Relaxed structures from a DFT study of an adlayer of atomic H on Al-terminated θ-CuAl2(001)

They can include metastable forms and reference structures, such as a clean host or a free molecule. Learned potentials proposed many of the starting structures, and made any amorphous part.

A slab (Al64Cu24H), relaxed in rev-vdW-DF2 with the first 48 atoms held:
89
Lattice="12.0884 0 0 0 12.0884 0 0 0 22.5" pbc="T T F"
Al 3.979 0.957 6
Al 10.023 0.957 6
Al 0.957 2.065 6
Al 7.001 2.065 6
Al 5.088 3.979 6
Al 11.132 3.979 6
Al 2.065 5.088 6
Al 8.11 5.088 6
Al 3.979 7.001 6
Al 10.023 7.001 6
Al 0.957 8.11 6
Al 7.001 8.11 6
Al 5.088 10.023 6
Al 11.132 10.023 6
Al 2.065 11.132 6
Al 8.11 11.132 6
Cu 0 0 7.218
Cu 6.044 0 7.218
Cu 3.022 3.022 7.218
Cu 9.066 3.022 7.218
Cu 0 6.044 7.218
Cu 6.044 6.044 7.218
Cu 3.022 9.066 7.218
Cu 9.066 9.066 7.218
Al 2.065 0.957 8.435
Al 8.11 0.957 8.435
Al 5.088 2.065 8.435
Al 11.132 2.065 8.435
Al 0.957 3.979 8.435
Al 7.001 3.979 8.435
Al 3.979 5.088 8.435
Al 10.023 5.088 8.435
Al 2.065 7.001 8.435
Al 8.11 7.001 8.435
Al 5.088 8.11 8.435
Al 11.132 8.11 8.435
Al 0.957 10.023 8.435
Al 7.001 10.023 8.435
Al 3.979 11.132 8.435
Al 10.023 11.132 8.435
Cu 0 0 9.653
Cu 6.044 0 9.653
Cu 3.022 3.022 9.653
Cu 9.066 3.022 9.653
Cu 0 6.044 9.653
Cu 6.044 6.044 9.653
Cu 3.022 9.066 9.653
Cu 9.066 9.066 9.653
Al 3.935 0.912 10.749
Al 8.154 5.131 10.749
Al 10.022 0.938 10.815
Al 0.946 2.081 10.822
Al 6.992 2.074 10.839
Al 5.097 3.969 10.839
Al 11.142 3.963 10.821
Al 2.066 5.105 10.815
Al 3.961 7 10.815
Al 10.029 7.007 10.822
Al 0.945 8.121 10.81
Al 6.985 8.12 10.822
Al 5.103 10.012 10.821
Al 11.143 10.011 10.81
Al 2.06 11.125 10.822
Al 8.128 11.132 10.815
Cu 0.017 0 12.123
Cu 6.07 0.001 12.13
Cu 3.024 3.046 12.13
Cu 9.065 2.996 12.13
Cu 6.02 6.042 12.13
Cu 12.072 6.044 12.123
Cu 9.066 9.049 12.123
Cu 3.022 9.083 12.123
Al 5.039 2.016 13.028
Al 7.05 4.027 13.028
Al 8.229 0.837 13.065
Al 2.107 0.94 13.102
Al 11.174 2.087 13.108
Al 0.915 3.958 13.108
Al 9.982 5.102 13.102
Al 3.86 5.206 13.065
Al 2.019 7.048 13.144
Al 8.127 6.958 13.102
Al 11.16 8.138 13.107
Al 5.107 8.15 13.108
Al 0.928 9.994 13.107
Al 6.979 9.98 13.108
Al 10.071 11.083 13.145
Al 3.964 11.172 13.102
H 6.045 3.021 14.091

A slab (Al64Cu24H), relaxed in rev-vdW-DF2 with the first 48 atoms held:
89
Lattice="12.0884 0 0 0 12.0884 0 0 0 22.5" pbc="T T F"
Al 3.979 0.957 6
Al 10.023 0.957 6
Al 0.957 2.065 6
Al 7.001 2.065 6
Al 5.088 3.979 6
Al 11.132 3.979 6
Al 2.065 5.088 6
Al 8.11 5.088 6
Al 3.979 7.001 6
Al 10.023 7.001 6
Al 0.957 8.11 6
Al 7.001 8.11 6
Al 5.088 10.023 6
Al 11.132 10.023 6
Al 2.065 11.132 6
Al 8.11 11.132 6
Cu 0 0 7.218
Cu 6.044 0 7.218
Cu 3.022 3.022 7.218
Cu 9.066 3.022 7.218
Cu 0 6.044 7.218
Cu 6.044 6.044 7.218
Cu 3.022 9.066 7.218
Cu 9.066 9.066 7.218
Al 2.065 0.957 8.435
Al 8.11 0.957 8.435
Al 5.088 2.065 8.435
Al 11.132 2.065 8.435
Al 0.957 3.979 8.435
Al 7.001 3.979 8.435
Al 3.979 5.088 8.435
Al 10.023 5.088 8.435
Al 2.065 7.001 8.435
Al 8.11 7.001 8.435
Al 5.088 8.11 8.435
Al 11.132 8.11 8.435
Al 0.957 10.023 8.435
Al 7.001 10.023 8.435
Al 3.979 11.132 8.435
Al 10.023 11.132 8.435
Cu 0 0 9.653
Cu 6.044 0 9.653
Cu 3.022 3.022 9.653
Cu 9.066 3.022 9.653
Cu 0 6.044 9.653
Cu 6.044 6.044 9.653
Cu 3.022 9.066 9.653
Cu 9.066 9.066 9.653
Al 3.946 0.924 10.79
Al 10.023 0.939 10.817
Al 0.944 2.08 10.804
Al 6.989 2.073 10.819
Al 5.095 3.966 10.819
Al 11.138 3.975 10.81
Al 2.071 5.112 10.813
Al 8.125 5.103 10.811
Al 3.961 7 10.817
Al 10.026 7.004 10.845
Al 0.952 8.134 10.783
Al 6.997 8.116 10.81
Al 5.102 10.01 10.804
Al 11.157 10.017 10.783
Al 8.134 11.137 10.813
Al 2.039 11.105 10.892
Cu 3.016 3.046 12.119
Cu 9.061 3.013 12.124
Cu 6.035 6.039 12.124
Cu 12.078 6.068 12.129
Cu 3.01 9.093 12.134
Cu 9.09 9.056 12.129
Cu 0.027 12.076 12.134
Cu 6.068 12.082 12.119
Al 11.327 8.305 13.019
Al 8.186 0.886 13.083
Al 2.118 0.962 13.085
Al 5.087 2.065 13.102
Al 11.159 2.087 13.098
Al 6.947 3.925 13.087
Al 0.909 3.961 13.09
Al 9.985 5.109 13.104
Al 3.908 5.163 13.083
Al 2.056 7.035 13.122
Al 8.132 6.963 13.104
Al 5.109 8.136 13.098
Al 6.983 9.975 13.09
Al 10.057 11.121 13.122
Al 3.984 11.185 13.085
Al 1.121 10.188 13.501
H 1.437 10.498 15.052

A slab (Al64Cu24H4), relaxed in rev-vdW-DF2 with the first 48 atoms held:
92
Lattice="12.0884 0 0 0 12.0884 0 0 0 22.5" pbc="T T F"
Al 3.979 0.957 6
Al 10.023 0.957 6
Al 0.957 2.065 6
Al 7.001 2.065 6
Al 5.088 3.979 6
Al 11.132 3.979 6
Al 2.065 5.088 6
Al 8.11 5.088 6
Al 3.979 7.001 6
Al 10.023 7.001 6
Al 0.957 8.11 6
Al 7.001 8.11 6
Al 5.088 10.023 6
Al 11.132 10.023 6
Al 2.065 11.132 6
Al 8.11 11.132 6
Cu 0 0 7.218
Cu 6.044 0 7.218
Cu 3.022 3.022 7.218
Cu 9.066 3.022 7.218
Cu 0 6.044 7.218
Cu 6.044 6.044 7.218
Cu 3.022 9.066 7.218
Cu 9.066 9.066 7.218
Al 2.065 0.957 8.435
Al 8.11 0.957 8.435
Al 5.088 2.065 8.435
Al 11.132 2.065 8.435
Al 0.957 3.979 8.435
Al 7.001 3.979 8.435
Al 3.979 5.088 8.435
Al 10.023 5.088 8.435
Al 2.065 7.001 8.435
Al 8.11 7.001 8.435
Al 5.088 8.11 8.435
Al 11.132 8.11 8.435
Al 0.957 10.023 8.435
Al 7.001 10.023 8.435
Al 3.979 11.132 8.435
Al 10.023 11.132 8.435
Cu 0 0 9.653
Cu 6.044 0 9.653
Cu 3.022 3.022 9.653
Cu 9.066 3.022 9.653
Cu 0 6.044 9.653
Cu 6.044 6.044 9.653
Cu 3.022 9.066 9.653
Cu 9.066 9.066 9.653
Al 3.915 0.897 10.719
Al 11.171 3.925 10.739
Al 0.926 8.154 10.715
Al 6.961 8.165 10.738
Al 10.034 0.938 10.819
Al 6.998 2.042 10.833
Al 0.962 2.052 10.816
Al 5.112 3.926 10.771
Al 2.054 5.127 10.828
Al 8.16 5.142 10.778
Al 3.952 7.019 10.836
Al 5.093 10.046 10.817
Al 11.146 10.036 10.778
Al 8.149 11.137 10.804
Al 10.048 7.019 10.867
Al 2.033 11.09 10.911
Cu 6.097 0.002 12.12
Cu 9.027 2.998 12.139
Cu 2.988 3.079 12.126
Cu 6.02 6.035 12.145
Cu 12.079 6.063 12.133
Cu 3.051 9.115 12.147
Cu 9.126 9.057 12.119
Cu 0.052 12.063 12.139
Al 6.892 3.892 12.943
Al 3.871 5.195 12.949
Al 10.046 5.029 13.009
Al 8.058 7.061 13.015
Al 11.353 8.335 13.013
Al 8.255 0.81 13.062
Al 2.115 0.976 13.103
Al 4.884 1.884 13.101
Al 0.806 3.887 13.052
Al 1.891 7.234 13.119
Al 5.208 8.227 13.057
Al 7.083 10.034 13.129
Al 4.005 11.211 13.097
Al 11.093 2.004 13.154
Al 10.132 11.074 13.169
Al 1.164 10.198 13.54
H 5.94 2.923 14.08
H 9.068 6.059 14.07
H 2.918 6.161 14.09
H 1.473 10.536 15.086

A slab (Al64Cu24H4), relaxed in rev-vdW-DF2 with the first 48 atoms held:
92
Lattice="12.0884 0 0 0 12.0884 0 0 0 22.5" pbc="T T F"
Al 3.979 0.957 6
Al 10.023 0.957 6
Al 0.957 2.065 6
Al 7.001 2.065 6
Al 5.088 3.979 6
Al 11.132 3.979 6
Al 2.065 5.088 6
Al 8.11 5.088 6
Al 3.979 7.001 6
Al 10.023 7.001 6
Al 0.957 8.11 6
Al 7.001 8.11 6
Al 5.088 10.023 6
Al 11.132 10.023 6
Al 2.065 11.132 6
Al 8.11 11.132 6
Cu 0 0 7.218
Cu 6.044 0 7.218
Cu 3.022 3.022 7.218
Cu 9.066 3.022 7.218
Cu 0 6.044 7.218
Cu 6.044 6.044 7.218
Cu 3.022 9.066 7.218
Cu 9.066 9.066 7.218
Al 2.065 0.957 8.435
Al 8.11 0.957 8.435
Al 5.088 2.065 8.435
Al 11.132 2.065 8.435
Al 0.957 3.979 8.435
Al 7.001 3.979 8.435
Al 3.979 5.088 8.435
Al 10.023 5.088 8.435
Al 2.065 7.001 8.435
Al 8.11 7.001 8.435
Al 5.088 8.11 8.435
Al 11.132 8.11 8.435
Al 0.957 10.023 8.435
Al 7.001 10.023 8.435
Al 3.979 11.132 8.435
Al 10.023 11.132 8.435
Cu 0 0 9.653
Cu 6.044 0 9.653
Cu 3.022 3.022 9.653
Cu 9.066 3.022 9.653
Cu 0 6.044 9.653
Cu 6.044 6.044 9.653
Cu 3.022 9.066 9.653
Cu 9.066 9.066 9.653
Al 9.976 0.918 10.753
Al 3.976 0.957 10.815
Al 0.928 2.11 10.798
Al 6.998 2.072 10.818
Al 5.091 3.958 10.805
Al 8.141 5.095 10.815
Al 3.94 6.955 10.783
Al 10.037 6.981 10.832
Al 0.952 8.104 10.82
Al 6.954 8.152 10.755
Al 5.082 10.028 10.817
Al 11.154 10.009 10.81
Al 2.084 11.145 10.803
Al 8.107 11.121 10.83
Al 11.116 4.014 10.886
Al 2.019 5.054 10.904
Cu 0.023 0.005 12.104
Cu 2.978 3.038 12.144
Cu 9.082 3.073 12.15
Cu 6.068 6.027 12.103
Cu 3.035 9.072 12.103
Cu 9.085 9.068 12.126
Cu 6.061 12.079 12.126
Cu 12.079 6.006 12.196
Al 11.18 2.072 12.944
Al 8.162 6.962 12.921
Al 2.151 0.89 13.05
Al 8.152 0.942 13.105
Al 5.06 2.044 13.131
Al 6.907 3.881 13.061
Al 3.995 5.14 13.087
Al 2.136 7.017 13.103
Al 5.087 8.086 13.103
Al 11.23 8.194 13.077
Al 6.945 9.944 13.089
Al 0.984 10.032 13.118
Al 3.99 11.13 13.12
Al 10.008 11.186 13.09
Al 10.215 4.912 13.491
Al 1.222 4.212 13.555
H 0.042 2.895 14.047
H 9.001 6.113 14.095
H 10.549 4.529 15.015
H 1.567 4.476 15.1

A slab (Al64Cu24H4), relaxed in rev-vdW-DF2 with the first 48 atoms held:
92
Lattice="12.0884 0 0 0 12.0884 0 0 0 22.5" pbc="T T F"
Al 3.979 0.957 6
Al 10.023 0.957 6
Al 0.957 2.065 6
Al 7.001 2.065 6
Al 5.088 3.979 6
Al 11.132 3.979 6
Al 2.065 5.088 6
Al 8.11 5.088 6
Al 3.979 7.001 6
Al 10.023 7.001 6
Al 0.957 8.11 6
Al 7.001 8.11 6
Al 5.088 10.023 6
Al 11.132 10.023 6
Al 2.065 11.132 6
Al 8.11 11.132 6
Cu 0 0 7.218
Cu 6.044 0 7.218
Cu 3.022 3.022 7.218
Cu 9.066 3.022 7.218
Cu 0 6.044 7.218
Cu 6.044 6.044 7.218
Cu 3.022 9.066 7.218
Cu 9.066 9.066 7.218
Al 2.065 0.957 8.435
Al 8.11 0.957 8.435
Al 5.088 2.065 8.435
Al 11.132 2.065 8.435
Al 0.957 3.979 8.435
Al 7.001 3.979 8.435
Al 3.979 5.088 8.435
Al 10.023 5.088 8.435
Al 2.065 7.001 8.435
Al 8.11 7.001 8.435
Al 5.088 8.11 8.435
Al 11.132 8.11 8.435
Al 0.957 10.023 8.435
Al 7.001 10.023 8.435
Al 3.979 11.132 8.435
Al 10.023 11.132 8.435
Cu 0 0 9.653
Cu 6.044 0 9.653
Cu 3.022 3.022 9.653
Cu 9.066 3.022 9.653
Cu 0 6.044 9.653
Cu 6.044 6.044 9.653
Cu 3.022 9.066 9.653
Cu 9.066 9.066 9.653
Al 6.958 2.098 10.725
Al 3.944 6.939 10.736
Al 9.975 6.94 10.744
Al 2.125 11.209 10.717
Al 10.003 0.986 10.828
Al 0.946 2.084 10.805
Al 5.086 3.967 10.793
Al 11.144 3.981 10.808
Al 2.071 5.059 10.818
Al 8.102 5.053 10.85
Al 0.968 8.107 10.849
Al 6.986 8.097 10.833
Al 5.078 9.993 10.826
Al 11.174 9.984 10.787
Al 8.126 11.194 10.767
Al 4.017 1.006 10.91
Cu 12.015 0.026 12.127
Cu 3.054 2.997 12.135
Cu 9.062 3.024 12.132
Cu 6.093 6.007 12.127
Cu 0.048 6.057 12.126
Cu 3.011 9.031 12.128
Cu 9.047 9.08 12.143
Cu 5.979 12.065 12.151
Al 9.885 11.235 12.941
Al 6.826 3.796 13.036
Al 11.114 8.091 12.995
Al 6.916 9.959 12.953
Al 1.02 10.132 13.022
Al 3.808 11.181 13.049
Al 1.988 0.969 13.127
Al 7.841 1.162 13.141
Al 11.22 2.201 13.063
Al 10.098 5.068 13.15
Al 2.214 6.85 13.057
Al 8.243 6.886 13.065
Al 4.968 7.93 13.076
Al 1.016 4.001 13.152
Al 4.074 4.992 13.177
Al 4.925 1.903 13.527
H 8.932 0.118 14.077
H 5.976 8.982 14.086
H 0.021 9.097 14.065
H 4.565 1.579 15.065

A slab (Al64Cu24H4), relaxed in rev-vdW-DF2 with the first 48 atoms held:
92
Lattice="12.0884 0 0 0 12.0884 0 0 0 22.5" pbc="T T F"
Al 3.979 0.957 6
Al 10.023 0.957 6
Al 0.957 2.065 6
Al 7.001 2.065 6
Al 5.088 3.979 6
Al 11.132 3.979 6
Al 2.065 5.088 6
Al 8.11 5.088 6
Al 3.979 7.001 6
Al 10.023 7.001 6
Al 0.957 8.11 6
Al 7.001 8.11 6
Al 5.088 10.023 6
Al 11.132 10.023 6
Al 2.065 11.132 6
Al 8.11 11.132 6
Cu 0 0 7.218
Cu 6.044 0 7.218
Cu 3.022 3.022 7.218
Cu 9.066 3.022 7.218
Cu 0 6.044 7.218
Cu 6.044 6.044 7.218
Cu 3.022 9.066 7.218
Cu 9.066 9.066 7.218
Al 2.065 0.957 8.435
Al 8.11 0.957 8.435
Al 5.088 2.065 8.435
Al 11.132 2.065 8.435
Al 0.957 3.979 8.435
Al 7.001 3.979 8.435
Al 3.979 5.088 8.435
Al 10.023 5.088 8.435
Al 2.065 7.001 8.435
Al 8.11 7.001 8.435
Al 5.088 8.11 8.435
Al 11.132 8.11 8.435
Al 0.957 10.023 8.435
Al 7.001 10.023 8.435
Al 3.979 11.132 8.435
Al 10.023 11.132 8.435
Cu 0 0 9.653
Cu 6.044 0 9.653
Cu 3.022 3.022 9.653
Cu 9.066 3.022 9.653
Cu 0 6.044 9.653
Cu 6.044 6.044 9.653
Cu 3.022 9.066 9.653
Cu 9.066 9.066 9.653
Al 8.156 5.14 10.747
Al 0.914 8.146 10.743
Al 3.938 0.913 10.75
Al 9.986 0.904 10.751
Al 0.95 2.089 10.829
Al 7.01 2.062 10.845
Al 5.123 3.934 10.776
Al 11.149 3.968 10.831
Al 3.934 6.986 10.81
Al 10.032 7.009 10.829
Al 6.997 8.127 10.813
Al 5.109 10.022 10.812
Al 11.131 10.031 10.817
Al 2.068 11.124 10.82
Al 8.111 11.116 10.815
Al 2.019 5.074 10.893
Cu 0.034 -0.001 12.122
Cu 6.079 0.017 12.125
Cu 9.062 3.015 12.126
Cu 6.018 6.066 12.118
Cu 3.044 9.075 12.115
Cu 9.083 9.063 12.115
Cu 2.975 3.057 12.164
Cu 12.07 6 12.156
Al 11.172 2.09 12.925
Al 5.024 2.023 13.018
Al 7.03 4.04 13.01
Al 3.936 5.174 12.959
Al 8.244 0.844 13.063
Al 2.173 0.874 13.067
Al 9.905 5.171 13.069
Al 8.082 7.03 13.136
Al 1.912 7.171 13.094
Al 11.157 8.135 13.11
Al 5.187 8.227 13.05
Al 0.94 9.985 13.101
Al 7.046 10.046 13.146
Al 4.025 11.132 13.13
Al 10.083 11.091 13.155
Al 1.095 4.159 13.479
H 12.003 2.937 14.106
H 6.04 3.024 14.073
H 3.025 6.205 14.063
H 1.466 4.536 14.999

A slab (Al64Cu24H8), relaxed in rev-vdW-DF2 with the first 48 atoms held:
96
Lattice="12.0884 0 0 0 12.0884 0 0 0 22.5" pbc="T T F"
Al 3.979 0.957 6
Al 10.023 0.957 6
Al 0.957 2.065 6
Al 7.001 2.065 6
Al 5.088 3.979 6
Al 11.132 3.979 6
Al 2.065 5.088 6
Al 8.11 5.088 6
Al 3.979 7.001 6
Al 10.023 7.001 6
Al 0.957 8.11 6
Al 7.001 8.11 6
Al 5.088 10.023 6
Al 11.132 10.023 6
Al 2.065 11.132 6
Al 8.11 11.132 6
Cu 0 0 7.218
Cu 6.044 0 7.218
Cu 3.022 3.022 7.218
Cu 9.066 3.022 7.218
Cu 0 6.044 7.218
Cu 6.044 6.044 7.218
Cu 3.022 9.066 7.218
Cu 9.066 9.066 7.218
Al 2.065 0.957 8.435
Al 8.11 0.957 8.435
Al 5.088 2.065 8.435
Al 11.132 2.065 8.435
Al 0.957 3.979 8.435
Al 7.001 3.979 8.435
Al 3.979 5.088 8.435
Al 10.023 5.088 8.435
Al 2.065 7.001 8.435
Al 8.11 7.001 8.435
Al 5.088 8.11 8.435
Al 11.132 8.11 8.435
Al 0.957 10.023 8.435
Al 7.001 10.023 8.435
Al 3.979 11.132 8.435
Al 10.023 11.132 8.435
Cu 0 0 9.653
Cu 6.044 0 9.653
Cu 3.022 3.022 9.653
Cu 9.066 3.022 9.653
Cu 0 6.044 9.653
Cu 6.044 6.044 9.653
Cu 3.022 9.066 9.653
Cu 9.066 9.066 9.653
Al 3.916 0.881 10.746
Al 5.135 3.952 10.748
Al 6.99 8.136 10.743
Al 0.92 8.15 10.725
Al 5.124 10.011 10.747
Al 9.992 0.907 10.761
Al 0.936 2.106 10.763
Al 7.027 2.077 10.82
Al 11.158 3.962 10.765
Al 3.936 6.992 10.825
Al 10.007 6.994 10.837
Al 11.148 10.038 10.793
Al 8.125 11.131 10.813
Al 2.029 5.09 10.893
Al 8.085 5.079 10.897
Al 2.029 11.075 10.929
Cu 6.091 0.039 12.114
Cu 0.002 6.035 12.138
Cu 6.057 6.032 12.149
Cu 3.044 9.098 12.131
Cu 9.114 9.08 12.102
Cu 0.053 12.079 12.138
Cu 2.982 3.077 12.15
Cu 9.031 3.052 12.161
Al 11.171 2.103 12.907
Al 5.16 2.179 12.854
Al 2.144 0.96 12.972
Al 10.017 5.149 12.983
Al 3.948 5.191 12.955
Al 5.2 8.221 13.037
Al 11.308 8.297 13.008
Al 8.264 0.856 13.065
Al 1.903 7.22 13.111
Al 8.015 7.17 13.08
Al 7.062 10.059 13.13
Al 4.14 11.064 13.072
Al 10.113 11.096 13.164
Al 1.109 4.198 13.483
Al 7.173 4.197 13.493
Al 1.081 10.11 13.508
H 3.012 6.21 14.046
H 3.194 0.075 14.063
H 5.992 2.974 14.069
H 12.025 2.957 14.065
H 9.103 6.2 14.065
H 1.46 4.556 15.009
H 7.53 4.561 15.017
H 1.503 10.545 15

A slab (Al64Cu24H8), relaxed in rev-vdW-DF2 with the first 48 atoms held:
96
Lattice="12.0884 0 0 0 12.0884 0 0 0 22.5" pbc="T T F"
Al 3.979 0.957 6
Al 10.023 0.957 6
Al 0.957 2.065 6
Al 7.001 2.065 6
Al 5.088 3.979 6
Al 11.132 3.979 6
Al 2.065 5.088 6
Al 8.11 5.088 6
Al 3.979 7.001 6
Al 10.023 7.001 6
Al 0.957 8.11 6
Al 7.001 8.11 6
Al 5.088 10.023 6
Al 11.132 10.023 6
Al 2.065 11.132 6
Al 8.11 11.132 6
Cu 0 0 7.218
Cu 6.044 0 7.218
Cu 3.022 3.022 7.218
Cu 9.066 3.022 7.218
Cu 0 6.044 7.218
Cu 6.044 6.044 7.218
Cu 3.022 9.066 7.218
Cu 9.066 9.066 7.218
Al 2.065 0.957 8.435
Al 8.11 0.957 8.435
Al 5.088 2.065 8.435
Al 11.132 2.065 8.435
Al 0.957 3.979 8.435
Al 7.001 3.979 8.435
Al 3.979 5.088 8.435
Al 10.023 5.088 8.435
Al 2.065 7.001 8.435
Al 8.11 7.001 8.435
Al 5.088 8.11 8.435
Al 11.132 8.11 8.435
Al 0.957 10.023 8.435
Al 7.001 10.023 8.435
Al 3.979 11.132 8.435
Al 10.023 11.132 8.435
Cu 0 0 9.653
Cu 6.044 0 9.653
Cu 3.022 3.022 9.653
Cu 9.066 3.022 9.653
Cu 0 6.044 9.653
Cu 6.044 6.044 9.653
Cu 3.022 9.066 9.653
Cu 9.066 9.066 9.653
Al 3.913 0.874 10.734
Al 8.171 5.165 10.715
Al 0.911 8.15 10.729
Al 5.165 9.962 10.717
Al 9.99 0.895 10.756
Al 0.936 2.105 10.764
Al 7.025 2.066 10.832
Al 5.121 3.958 10.771
Al 11.168 3.963 10.778
Al 3.935 7.001 10.812
Al 10.05 7.042 10.834
Al 11.127 10.034 10.805
Al 8.121 11.11 10.811
Al 2.022 5.097 10.891
Al 7.067 8.073 10.904
Al 2.021 11.076 10.922
Cu 6.083 0.051 12.106
Cu 9.068 3.02 12.124
Cu 12.068 6.032 12.139
Cu 3 9.097 12.114
Cu 0.047 12.071 12.139
Cu 2.975 3.092 12.168
Cu 6.069 6.106 12.162
Cu 9.069 9.027 12.156
Al 5.07 2.098 12.934
Al 11.195 2.105 12.9
Al 3.936 5.231 12.944
Al 9.894 5.201 12.887
Al 2.145 0.95 12.964
Al 7.015 4.033 12.963
Al 5.123 8.27 13.034
Al 11.275 8.284 13.04
Al 4.139 11.043 13.046
Al 8.281 0.816 13.05
Al 1.864 7.233 13.128
Al 7.008 10.098 13.127
Al 10.125 11.05 13.189
Al 1.101 4.211 13.486
Al 1.058 10.111 13.506
Al 7.848 7.292 13.555
H 3.192 0.045 14.05
H 3 6.233 14.05
H 6.05 3.038 14.052
H 12.011 2.977 14.071
H 9.098 6.045 14.08
H 1.449 4.579 15.011
H 1.501 10.538 14.993
H 7.561 7.566 15.112

A slab (Al64Cu24H8), relaxed in rev-vdW-DF2 with the first 48 atoms held:
96
Lattice="12.0884 0 0 0 12.0884 0 0 0 22.5" pbc="T T F"
Al 3.979 0.957 6
Al 10.023 0.957 6
Al 0.957 2.065 6
Al 7.001 2.065 6
Al 5.088 3.979 6
Al 11.132 3.979 6
Al 2.065 5.088 6
Al 8.11 5.088 6
Al 3.979 7.001 6
Al 10.023 7.001 6
Al 0.957 8.11 6
Al 7.001 8.11 6
Al 5.088 10.023 6
Al 11.132 10.023 6
Al 2.065 11.132 6
Al 8.11 11.132 6
Cu 0 0 7.218
Cu 6.044 0 7.218
Cu 3.022 3.022 7.218
Cu 9.066 3.022 7.218
Cu 0 6.044 7.218
Cu 6.044 6.044 7.218
Cu 3.022 9.066 7.218
Cu 9.066 9.066 7.218
Al 2.065 0.957 8.435
Al 8.11 0.957 8.435
Al 5.088 2.065 8.435
Al 11.132 2.065 8.435
Al 0.957 3.979 8.435
Al 7.001 3.979 8.435
Al 3.979 5.088 8.435
Al 10.023 5.088 8.435
Al 2.065 7.001 8.435
Al 8.11 7.001 8.435
Al 5.088 8.11 8.435
Al 11.132 8.11 8.435
Al 0.957 10.023 8.435
Al 7.001 10.023 8.435
Al 3.979 11.132 8.435
Al 10.023 11.132 8.435
Cu 0 0 9.653
Cu 6.044 0 9.653
Cu 3.022 3.022 9.653
Cu 9.066 3.022 9.653
Cu 0 6.044 9.653
Cu 6.044 6.044 9.653
Cu 3.022 9.066 9.653
Cu 9.066 9.066 9.653
Al 0.886 2.142 10.709
Al 8.14 5.102 10.729
Al 3.933 6.956 10.741
Al 10.003 6.979 10.731
Al 11.162 9.944 10.746
Al 3.966 0.948 10.786
Al 9.984 0.927 10.789
Al 5.165 3.955 10.791
Al 2.059 5.076 10.812
Al 0.953 8.072 10.836
Al 7.021 8.11 10.846
Al 5.152 9.983 10.764
Al 2.09 11.172 10.781
Al 7.072 2.04 10.915
Al 11.082 4.03 10.93
Al 8.066 11.113 10.879
Cu 3.084 3.043 12.103
Cu 12.085 6.015 12.146
Cu 6.077 6.057 12.101
Cu 2.995 9.092 12.136
Cu 9.018 9.07 12.144
Cu 0.003 12.05 12.1
Cu 6.091 0.017 12.201
Cu 9.112 2.989 12.16
Al 5.119 8.163 12.9
Al 0.83 9.916 12.933
Al 3.935 11.209 12.949
Al 9.963 11.208 12.88
Al 11.258 2.096 13.041
Al 5.169 2.184 12.957
Al 3.975 5.164 13.049
Al 8.292 6.82 13.017
Al 1.92 1.133 13.058
Al 1.018 3.95 13.12
Al 7.244 4.193 13.144
Al 2.125 6.939 13.087
Al 10.917 7.883 13.141
Al 7.972 1.191 13.515
Al 10.185 4.929 13.533
Al 7.16 10.204 13.465
H 9.221 0.036 14.066
H 2.94 0.083 14.053
H 6.078 3.223 14.055
H 5.976 8.984 14.078
H 11.966 8.963 14.08
H 7.615 1.587 15.028
H 7.562 10.54 14.985
H 10.544 4.57 15.06

A slab (Al64Cu24H8), relaxed in rev-vdW-DF2 with the first 48 atoms held:
96
Lattice="12.0884 0 0 0 12.0884 0 0 0 22.5" pbc="T T F"
Al 3.979 0.957 6
Al 10.023 0.957 6
Al 0.957 2.065 6
Al 7.001 2.065 6
Al 5.088 3.979 6
Al 11.132 3.979 6
Al 2.065 5.088 6
Al 8.11 5.088 6
Al 3.979 7.001 6
Al 10.023 7.001 6
Al 0.957 8.11 6
Al 7.001 8.11 6
Al 5.088 10.023 6
Al 11.132 10.023 6
Al 2.065 11.132 6
Al 8.11 11.132 6
Cu 0 0 7.218
Cu 6.044 0 7.218
Cu 3.022 3.022 7.218
Cu 9.066 3.022 7.218
Cu 0 6.044 7.218
Cu 6.044 6.044 7.218
Cu 3.022 9.066 7.218
Cu 9.066 9.066 7.218
Al 2.065 0.957 8.435
Al 8.11 0.957 8.435
Al 5.088 2.065 8.435
Al 11.132 2.065 8.435
Al 0.957 3.979 8.435
Al 7.001 3.979 8.435
Al 3.979 5.088 8.435
Al 10.023 5.088 8.435
Al 2.065 7.001 8.435
Al 8.11 7.001 8.435
Al 5.088 8.11 8.435
Al 11.132 8.11 8.435
Al 0.957 10.023 8.435
Al 7.001 10.023 8.435
Al 3.979 11.132 8.435
Al 10.023 11.132 8.435
Cu 0 0 9.653
Cu 6.044 0 9.653
Cu 3.022 3.022 9.653
Cu 9.066 3.022 9.653
Cu 0 6.044 9.653
Cu 6.044 6.044 9.653
Cu 3.022 9.066 9.653
Cu 9.066 9.066 9.653
Al 3.936 0.913 10.747
Al 6.932 2.148 10.748
Al 11.188 3.945 10.737
Al 0.94 8.135 10.749
Al 6.955 8.14 10.739
Al 11.172 10.002 10.742
Al 9.987 0.908 10.763
Al 0.99 2.078 10.824
Al 3.954 6.95 10.808
Al 9.989 6.976 10.815
Al 5.084 10.029 10.809
Al 2.07 11.129 10.815
Al 8.117 11.118 10.829
Al 5.038 4.022 10.905
Al 2.055 5.061 10.897
Al 8.064 5.069 10.898
Cu 0.035 0.04 12.117
Cu 9.036 3.05 12.137
Cu 0.024 6.027 12.141
Cu 3.046 9.072 12.1
Cu 9.089 9.073 12.117
Cu 6.082 12.071 12.112
Cu 3.003 3.071 12.181
Cu 6.016 5.986 12.164
Al 8.166 0.935 12.939
Al 5.112 2.043 12.935
Al 11.214 2.184 12.864
Al 2.113 7.022 12.944
Al 10.021 5.15 12.953
Al 11.249 8.21 13.034
Al 2.187 0.888 13.074
Al 7.995 7.125 13.054
Al 5.125 8.124 13.068
Al 6.952 9.939 13.07
Al 1.001 10.053 13.131
Al 10.168 11.046 13.053
Al 4.011 11.126 13.129
Al 7.18 4.133 13.49
Al 1.146 4.193 13.486
Al 4.163 4.924 13.485
H 9.101 6.179 14.045
H 6.073 2.842 14.051
H 12.039 2.983 14.079
H 3.05 6.206 14.072
H 9.131 12.055 14.067
H 7.597 4.497 14.996
H 1.503 4.559 15.008
H 4.596 4.557 14.987
